Relaxed surfaces of Ni21Sn2B6 (Fm-3m)

Miller indices refer to the conventional cell with roughly a = 10.5 Å. A slab's termination, or an adsorbate's site, needn't be the most stable one. Unless it was free, the lattice is the bulk crystal's, which may come from another functional.

A (100) slab (24 B, 84 Ni and 8 Sn atoms, net moment 14.5 μB), relaxed in r2SCAN:
116
Lattice="7.4149 0 0 0 14.8298 0 0 0 24.7662" pbc="T T F"
Sn 3.707 7.488 7.11
Sn 0 11.102 7.133
B 0 0.116 7.777
B 0 7.31 7.792
Ni 2.42 9.813 8.049
Ni 4.995 9.813 8.049
Ni 2.492 2.527 8.112
Ni 4.923 2.527 8.112
Ni 2.485 4.992 8.123
Ni 4.93 4.992 8.123
Ni 2.422 12.333 8.057
Ni 4.992 12.333 8.057
Ni 1.784 0.06 8.484
Ni 5.63 0.06 8.484
Ni 0 1.865 8.503
Ni 0 13.178 8.508
Ni 0 5.565 8.558
Ni 1.716 7.361 8.591
Ni 5.699 7.361 8.591
Ni 0 9.072 8.566
Ni 3.707 1.2 9.747
B 1.67 1.687 9.723
B 5.745 1.687 9.723
Ni 1.201 11.108 9.74
Ni 3.707 11.112 9.708
Ni 6.214 11.108 9.74
B 1.684 13.18 9.692
B 5.731 13.18 9.692
Ni 3.707 13.624 9.672
Ni 1.202 3.717 9.787
Ni 3.707 3.711 9.755
Ni 6.213 3.717 9.787
B 1.672 5.713 9.796
B 5.743 5.713 9.796
Ni 3.707 6.221 9.834
Ni 3.707 8.616 9.757
B 1.682 9.079 9.761
B 5.733 9.079 9.761
Ni 1.702 0.006 10.922
Ni 5.713 0.006 10.922
Ni 0 1.72 10.944
Ni 0 13.136 10.923
Ni 0 5.704 11
Ni 1.702 7.408 11.004
Ni 5.713 7.408 11.004
Ni 0 9.098 10.981
Ni 2.463 2.454 11.53
Ni 4.952 2.454 11.53
Ni 2.458 9.873 11.514
Ni 4.957 9.873 11.514
Ni 2.461 12.383 11.475
Ni 4.953 12.383 11.475
Ni 2.457 4.945 11.571
Ni 4.958 4.945 11.571
B 0 0.012 12.11
B 0 7.402 12.186
Sn 3.707 0.011 12.346
Sn 0 11.133 12.345
Sn 0 3.696 12.42
Sn 3.707 7.404 12.421
B 3.707 11.135 12.581
B 3.707 3.695 12.656
Ni 1.244 1.254 13.236
Ni 6.171 1.254 13.236
Ni 1.251 13.593 13.195
Ni 6.164 13.593 13.195
Ni 1.246 6.154 13.291
Ni 6.169 6.154 13.291
Ni 1.25 8.664 13.252
Ni 6.165 8.664 13.252
Ni 3.707 1.988 13.822
Ni 2.005 3.701 13.844
Ni 5.409 3.701 13.844
Ni 3.707 5.401 13.843
Ni 3.707 9.439 13.786
Ni 2.005 11.129 13.762
Ni 5.41 11.129 13.762
Ni 3.707 12.833 13.766
Ni 0 12.316 14.932
B 2.038 2.021 15.043
B 5.377 2.021 15.043
Ni 0 2.508 15.019
Ni 2.506 7.43 15.026
Ni 4.909 7.43 15.026
B 2.026 9.458 15.005
B 5.389 9.458 15.005
Ni 0 9.921 15.009
B 2.035 12.825 14.97
B 5.38 12.825 14.97
Ni 0 14.827 15.011
Ni 2.505 14.82 14.979
Ni 4.909 14.82 14.979
Ni 0 4.913 15.094
B 2.023 5.357 15.075
B 5.392 5.357 15.075
Ni 0 7.425 15.058
Ni 3.707 9.465 16.2
Ni 1.992 11.176 16.175
Ni 5.423 11.176 16.175
Ni 3.707 12.972 16.208
Ni 3.707 1.842 16.263
Ni 1.923 3.648 16.283
Ni 5.492 3.648 16.283
Ni 3.707 5.359 16.259
Ni 1.223 13.546 16.644
Ni 6.192 13.546 16.644
Ni 1.215 1.18 16.654
Ni 6.2 1.18 16.654
Ni 1.285 6.204 16.709
Ni 6.13 6.204 16.709
Ni 1.288 8.724 16.717
Ni 6.127 8.724 16.717
B 3.707 3.592 16.989
B 3.707 11.228 16.974
Sn 3.707 7.435 17.633
Sn 0 11.049 17.656

A (100) slab with H2O added as an adsorbate (24 B, 2 H, 84 Ni, 1 O and 8 Sn atoms, net moment 15.2 μB), relaxed in r2SCAN with the first 60 atoms held:
119
Lattice="7.4149 0 0 0 14.8298 0 0 0 24.7662" pbc="T T F"
Sn 3.707 7.488 5.86
Sn 0 11.102 5.883
B 0 0.116 6.527
B 0 7.31 6.542
Ni 2.42 9.813 6.799
Ni 4.995 9.813 6.799
Ni 2.422 12.333 6.807
Ni 4.992 12.333 6.807
Ni 2.492 2.527 6.862
Ni 4.923 2.527 6.862
Ni 2.485 4.992 6.873
Ni 4.93 4.992 6.873
Ni 1.784 0.06 7.234
Ni 5.63 0.06 7.234
Ni 0 1.865 7.253
Ni 0 5.565 7.308
Ni 1.716 7.361 7.341
Ni 5.699 7.361 7.341
Ni 0 9.072 7.316
Ni 0 13.178 7.258
B 1.684 13.18 8.442
B 5.731 13.18 8.442
Ni 3.707 13.624 8.422
Ni 3.707 1.2 8.497
B 1.67 1.687 8.473
B 5.745 1.687 8.473
Ni 1.202 3.717 8.537
Ni 3.707 3.711 8.505
Ni 6.213 3.717 8.537
B 1.672 5.713 8.546
B 5.743 5.713 8.546
Ni 3.707 8.616 8.507
B 1.682 9.079 8.511
B 5.733 9.079 8.511
Ni 1.201 11.108 8.49
Ni 3.707 11.112 8.458
Ni 6.214 11.108 8.49
Ni 3.707 6.221 8.584
Ni 1.702 0.006 9.672
Ni 5.713 0.006 9.672
Ni 0 1.72 9.694
Ni 0 9.098 9.731
Ni 0 13.136 9.673
Ni 0 5.704 9.75
Ni 1.702 7.408 9.754
Ni 5.713 7.408 9.754
Ni 2.461 12.383 10.225
Ni 4.953 12.383 10.225
Ni 2.463 2.454 10.28
Ni 4.952 2.454 10.28
Ni 2.457 4.945 10.321
Ni 4.958 4.945 10.321
Ni 2.458 9.873 10.264
Ni 4.957 9.873 10.264
B 0 0.012 10.86
B 0 7.402 10.936
Sn 3.707 0.011 11.096
Sn 0 11.133 11.095
Sn 0 3.696 11.17
Sn 3.707 7.404 11.171
B 3.707 11.134 11.33
B 3.707 3.697 11.403
Ni 1.251 13.592 11.945
Ni 6.164 13.592 11.945
Ni 1.244 1.253 11.984
Ni 6.171 1.253 11.984
Ni 1.245 6.159 12.047
Ni 6.17 6.159 12.047
Ni 1.252 8.663 12.007
Ni 6.163 8.663 12.007
Ni 3.707 9.432 12.541
Ni 2.006 11.128 12.511
Ni 5.409 11.128 12.511
Ni 3.707 12.832 12.517
Ni 3.707 1.99 12.573
Ni 2.007 3.704 12.585
Ni 5.408 3.704 12.585
Ni 3.707 5.404 12.599
Ni 0 12.32 13.682
B 2.035 12.828 13.72
B 5.38 12.828 13.72
Ni 2.505 14.822 13.728
Ni 4.91 14.822 13.728
B 2.036 2.017 13.786
B 5.379 2.017 13.786
Ni 0 2.512 13.763
Ni 0 4.924 13.833
B 2.025 5.355 13.827
B 5.39 5.355 13.827
Ni 0 7.434 13.821
Ni 2.492 7.415 13.809
Ni 4.922 7.414 13.809
B 2.027 9.462 13.757
B 5.388 9.462 13.757
Ni 0 9.924 13.763
Ni 0 14.828 13.759
Ni 1.993 11.184 14.923
Ni 5.422 11.184 14.923
Ni 3.707 1.837 15.015
Ni 1.939 3.64 15.009
Ni 5.475 3.64 15.009
Ni 3.707 5.352 15.018
Ni 3.707 9.471 14.954
Ni 3.707 12.98 14.959
Ni 1.212 1.188 15.404
Ni 6.202 1.188 15.404
Ni 1.222 13.554 15.395
Ni 6.192 13.554 15.395
Ni 1.335 6.214 15.519
Ni 6.079 6.215 15.52
Ni 1.286 8.749 15.476
Ni 6.129 8.749 15.476
B 3.707 11.234 15.727
B 3.707 3.587 15.753
Sn 3.707 7.449 16.398
Sn 0 11.086 16.406
H 0.001 4.566 17.071
O 7.413 5.539 17.06
H 0.003 5.869 17.967

A (100) slab with H2O added as an adsorbate (24 B, 2 H, 84 Ni, 1 O and 8 Sn atoms, net moment 14.5 μB), relaxed in r2SCAN with the first 60 atoms held:
119
Lattice="7.4149 0 0 0 14.8298 0 0 0 24.7662" pbc="T T F"
Sn 3.707 7.488 5.86
Sn 0 11.102 5.883
B 0 0.116 6.527
B 0 7.31 6.542
Ni 2.42 9.813 6.799
Ni 4.995 9.813 6.799
Ni 2.422 12.333 6.807
Ni 4.992 12.333 6.807
Ni 2.492 2.527 6.862
Ni 4.923 2.527 6.862
Ni 2.485 4.992 6.873
Ni 4.93 4.992 6.873
Ni 1.784 0.06 7.234
Ni 5.63 0.06 7.234
Ni 0 1.865 7.253
Ni 0 5.565 7.308
Ni 1.716 7.361 7.341
Ni 5.699 7.361 7.341
Ni 0 9.072 7.316
Ni 0 13.178 7.258
B 1.684 13.18 8.442
B 5.731 13.18 8.442
Ni 3.707 13.624 8.422
Ni 3.707 1.2 8.497
B 1.67 1.687 8.473
B 5.745 1.687 8.473
Ni 1.202 3.717 8.537
Ni 3.707 3.711 8.505
Ni 6.213 3.717 8.537
B 1.672 5.713 8.546
B 5.743 5.713 8.546
Ni 3.707 8.616 8.507
B 1.682 9.079 8.511
B 5.733 9.079 8.511
Ni 1.201 11.108 8.49
Ni 3.707 11.112 8.458
Ni 6.214 11.108 8.49
Ni 3.707 6.221 8.584
Ni 1.702 0.006 9.672
Ni 5.713 0.006 9.672
Ni 0 1.72 9.694
Ni 0 9.098 9.731
Ni 0 13.136 9.673
Ni 0 5.704 9.75
Ni 1.702 7.408 9.754
Ni 5.713 7.408 9.754
Ni 2.461 12.383 10.225
Ni 4.953 12.383 10.225
Ni 2.463 2.454 10.28
Ni 4.952 2.454 10.28
Ni 2.457 4.945 10.321
Ni 4.958 4.945 10.321
Ni 2.458 9.873 10.264
Ni 4.957 9.873 10.264
B 0 0.012 10.86
B 0 7.402 10.936
Sn 3.707 0.011 11.096
Sn 0 11.133 11.095
Sn 0 3.696 11.17
Sn 3.707 7.404 11.171
B 3.707 11.135 11.329
B 3.707 3.694 11.408
Ni 1.25 13.594 11.947
Ni 6.161 13.594 11.941
Ni 1.244 1.252 11.989
Ni 6.173 1.256 11.986
Ni 1.249 6.155 12.039
Ni 6.171 6.153 12.04
Ni 1.251 8.665 12.001
Ni 6.165 8.665 12.002
Ni 3.707 9.44 12.534
Ni 2.004 11.13 12.511
Ni 5.408 11.13 12.511
Ni 3.703 12.834 12.515
Ni 3.702 1.985 12.572
Ni 2.005 3.696 12.595
Ni 5.411 3.698 12.595
Ni 3.71 5.399 12.593
Ni 2.491 0.002 13.743
Ni 7.408 12.317 13.677
B 2.034 12.826 13.715
B 5.372 12.826 13.715
Ni 4.903 14.822 13.726
B 2.027 2.012 13.822
B 5.389 2.022 13.786
Ni 0.019 2.492 13.785
Ni 0.008 4.91 13.839
B 2.03 5.363 13.82
B 5.402 5.359 13.823
Ni 0.004 7.426 13.804
Ni 2.51 7.432 13.774
Ni 4.913 7.431 13.775
B 2.025 9.458 13.755
B 5.389 9.46 13.755
Ni 7.414 9.922 13.758
Ni 7.41 14.827 13.759
Ni 3.707 9.467 14.949
Ni 1.99 11.176 14.923
Ni 5.42 11.18 14.924
Ni 3.73 1.875 14.992
Ni 1.949 3.669 15.022
Ni 5.506 3.656 15.033
Ni 3.722 5.37 15.007
Ni 3.7 12.975 14.958
Ni 6.178 1.175 15.405
Ni 1.203 13.528 15.382
Ni 6.183 13.549 15.388
Ni 1.204 1.168 15.511
Ni 1.291 6.204 15.457
Ni 6.141 6.208 15.458
Ni 1.286 8.725 15.466
Ni 6.127 8.727 15.467
B 3.704 11.231 15.725
B 3.727 3.61 15.758
Sn 3.712 7.441 16.385
Sn 7.413 11.045 16.404
H 2.332 2.067 17.44
O 1.707 1.321 17.474
H 2.246 0.55 17.697

A (100) slab with NH3 added as an adsorbate (24 B, 3 H, 1 N, 84 Ni and 8 Sn atoms, net moment 14.9 μB), relaxed in r2SCAN with the first 60 atoms held:
120
Lattice="7.4149 0 0 0 14.8298 0 0 0 24.7662" pbc="T T F"
Sn 3.707 7.488 5.86
Sn 0 11.102 5.883
B 0 0.116 6.527
B 0 7.31 6.542
Ni 2.42 9.813 6.799
Ni 4.995 9.813 6.799
Ni 2.422 12.333 6.807
Ni 4.992 12.333 6.807
Ni 2.492 2.527 6.862
Ni 4.923 2.527 6.862
Ni 2.485 4.992 6.873
Ni 4.93 4.992 6.873
Ni 1.784 0.06 7.234
Ni 5.63 0.06 7.234
Ni 0 1.865 7.253
Ni 0 5.565 7.308
Ni 1.716 7.361 7.341
Ni 5.699 7.361 7.341
Ni 0 9.072 7.316
Ni 0 13.178 7.258
B 1.684 13.18 8.442
B 5.731 13.18 8.442
Ni 3.707 13.624 8.422
Ni 3.707 1.2 8.497
B 1.67 1.687 8.473
B 5.745 1.687 8.473
Ni 1.202 3.717 8.537
Ni 3.707 3.711 8.505
Ni 6.213 3.717 8.537
B 1.672 5.713 8.546
B 5.743 5.713 8.546
Ni 3.707 8.616 8.507
B 1.682 9.079 8.511
B 5.733 9.079 8.511
Ni 1.201 11.108 8.49
Ni 3.707 11.112 8.458
Ni 6.214 11.108 8.49
Ni 3.707 6.221 8.584
Ni 1.702 0.006 9.672
Ni 5.713 0.006 9.672
Ni 0 1.72 9.694
Ni 0 9.098 9.731
Ni 0 13.136 9.673
Ni 0 5.704 9.75
Ni 1.702 7.408 9.754
Ni 5.713 7.408 9.754
Ni 2.461 12.383 10.225
Ni 4.953 12.383 10.225
Ni 2.463 2.454 10.28
Ni 4.952 2.454 10.28
Ni 2.457 4.945 10.321
Ni 4.958 4.945 10.321
Ni 2.458 9.873 10.264
Ni 4.957 9.873 10.264
B 0 0.012 10.86
B 0 7.402 10.936
Sn 3.707 0.011 11.096
Sn 0 11.133 11.095
Sn 0 3.696 11.17
Sn 3.707 7.404 11.171
B 3.708 11.133 11.322
B 3.707 3.695 11.408
Ni 1.251 13.592 11.945
Ni 6.164 13.592 11.945
Ni 1.246 1.252 11.988
Ni 6.169 1.252 11.988
Ni 1.246 6.156 12.046
Ni 6.169 6.156 12.046
Ni 1.249 8.666 12.004
Ni 6.166 8.666 12.004
Ni 3.707 9.44 12.531
Ni 2.007 11.128 12.503
Ni 5.408 11.128 12.504
Ni 3.707 12.829 12.503
Ni 3.707 1.986 12.575
Ni 2.006 3.701 12.596
Ni 5.409 3.701 12.596
Ni 3.707 5.401 12.596
Ni 0 12.315 13.678
B 2.041 12.816 13.718
B 5.374 12.816 13.719
Ni 2.506 14.813 13.733
Ni 4.909 14.812 13.733
B 2.037 2.018 13.795
B 5.378 2.018 13.796
Ni 0 2.504 13.771
Ni 0 4.914 13.846
B 2.023 5.358 13.828
B 5.392 5.358 13.828
Ni 0 7.433 13.817
Ni 2.505 7.438 13.778
Ni 4.909 7.438 13.778
B 2.032 9.467 13.757
B 5.382 9.467 13.757
Ni 0 9.925 13.762
Ni 0 14.822 13.758
Ni 2.027 11.179 14.922
Ni 5.388 11.179 14.922
Ni 3.707 12.951 14.939
Ni 3.707 1.839 15.016
Ni 1.922 3.646 15.034
Ni 5.493 3.646 15.034
Ni 3.708 5.361 15.012
Ni 3.707 9.475 14.953
Ni 1.214 1.171 15.405
Ni 6.2 1.171 15.405
Ni 1.23 13.537 15.394
Ni 6.185 13.537 15.394
Ni 1.283 6.21 15.46
Ni 6.132 6.21 15.46
Ni 1.295 8.738 15.476
Ni 6.12 8.738 15.476
B 3.707 3.59 15.736
B 3.708 11.22 15.972
Sn -0.001 11.09 16.349
Sn 3.707 7.442 16.373
N 3.709 11.236 17.574
H 4.516 10.719 17.922
H 2.855 10.804 17.926
H 3.76 12.193 17.92

A (100) slab with NH3 added as an adsorbate (24 B, 3 H, 1 N, 84 Ni and 8 Sn atoms, net moment 14.3 μB), relaxed in r2SCAN with the first 60 atoms held:
120
Lattice="7.4149 0 0 0 14.8298 0 0 0 24.7662" pbc="T T F"
Sn 3.707 7.488 5.86
Sn 0 11.102 5.883
B 0 0.116 6.527
B 0 7.31 6.542
Ni 2.42 9.813 6.799
Ni 4.995 9.813 6.799
Ni 2.422 12.333 6.807
Ni 4.992 12.333 6.807
Ni 2.492 2.527 6.862
Ni 4.923 2.527 6.862
Ni 2.485 4.992 6.873
Ni 4.93 4.992 6.873
Ni 1.784 0.06 7.234
Ni 5.63 0.06 7.234
Ni 0 1.865 7.253
Ni 0 5.565 7.308
Ni 1.716 7.361 7.341
Ni 5.699 7.361 7.341
Ni 0 9.072 7.316
Ni 0 13.178 7.258
B 1.684 13.18 8.442
B 5.731 13.18 8.442
Ni 3.707 13.624 8.422
Ni 3.707 1.2 8.497
B 1.67 1.687 8.473
B 5.745 1.687 8.473
Ni 1.202 3.717 8.537
Ni 3.707 3.711 8.505
Ni 6.213 3.717 8.537
B 1.672 5.713 8.546
B 5.743 5.713 8.546
Ni 3.707 8.616 8.507
B 1.682 9.079 8.511
B 5.733 9.079 8.511
Ni 1.201 11.108 8.49
Ni 3.707 11.112 8.458
Ni 6.214 11.108 8.49
Ni 3.707 6.221 8.584
Ni 1.702 0.006 9.672
Ni 5.713 0.006 9.672
Ni 0 1.72 9.694
Ni 0 9.098 9.731
Ni 0 13.136 9.673
Ni 0 5.704 9.75
Ni 1.702 7.408 9.754
Ni 5.713 7.408 9.754
Ni 2.461 12.383 10.225
Ni 4.953 12.383 10.225
Ni 2.463 2.454 10.28
Ni 4.952 2.454 10.28
Ni 2.457 4.945 10.321
Ni 4.958 4.945 10.321
Ni 2.458 9.873 10.264
Ni 4.957 9.873 10.264
B 0 0.012 10.86
B 0 7.402 10.936
Sn 3.707 0.011 11.096
Sn 0 11.133 11.095
Sn 0 3.696 11.17
Sn 3.707 7.404 11.171
B 3.707 11.135 11.329
B 3.706 3.694 11.408
Ni 1.25 13.592 11.946
Ni 6.16 13.591 11.939
Ni 1.244 1.251 11.987
Ni 6.171 1.255 11.984
Ni 1.249 6.155 12.04
Ni 6.171 6.153 12.041
Ni 1.25 8.665 12.002
Ni 6.165 8.664 12.002
Ni 3.707 9.44 12.534
Ni 2.005 11.13 12.511
Ni 5.408 11.13 12.511
Ni 3.703 12.835 12.515
Ni 3.7 1.986 12.573
Ni 2.005 3.694 12.595
Ni 5.411 3.699 12.594
Ni 3.71 5.399 12.594
Ni 2.487 0.005 13.742
Ni 7.409 12.318 13.68
B 2.034 12.827 13.717
B 5.373 12.826 13.715
Ni 4.904 14.822 13.723
Ni 7.41 14.824 13.743
B 2.025 2.009 13.83
B 5.385 2.024 13.783
Ni 0.019 2.491 13.777
Ni 0.009 4.91 13.84
B 2.03 5.362 13.821
B 5.402 5.359 13.824
Ni 0.005 7.426 13.806
Ni 2.51 7.433 13.775
Ni 4.912 7.43 13.777
B 2.025 9.458 13.756
B 5.389 9.459 13.755
Ni 7.414 9.923 13.759
Ni 3.706 9.468 14.949
Ni 1.99 11.177 14.923
Ni 5.42 11.18 14.923
Ni 3.73 1.868 14.997
Ni 1.95 3.668 15.021
Ni 5.51 3.653 15.033
Ni 3.723 5.37 15.008
Ni 3.701 12.975 14.956
Ni 6.182 1.17 15.39
Ni 1.205 13.534 15.384
Ni 6.184 13.551 15.386
Ni 1.199 1.164 15.523
Ni 1.29 6.203 15.458
Ni 6.144 6.207 15.459
Ni 1.285 8.726 15.467
Ni 6.127 8.728 15.468
B 3.731 3.607 15.748
B 3.704 11.232 15.724
Sn 3.71 7.442 16.385
Sn 7.412 11.059 16.404
N 1.444 1.323 17.478
H 2.423 1.16 17.693
H 1.224 2.272 17.766
H 0.882 0.68 18.025
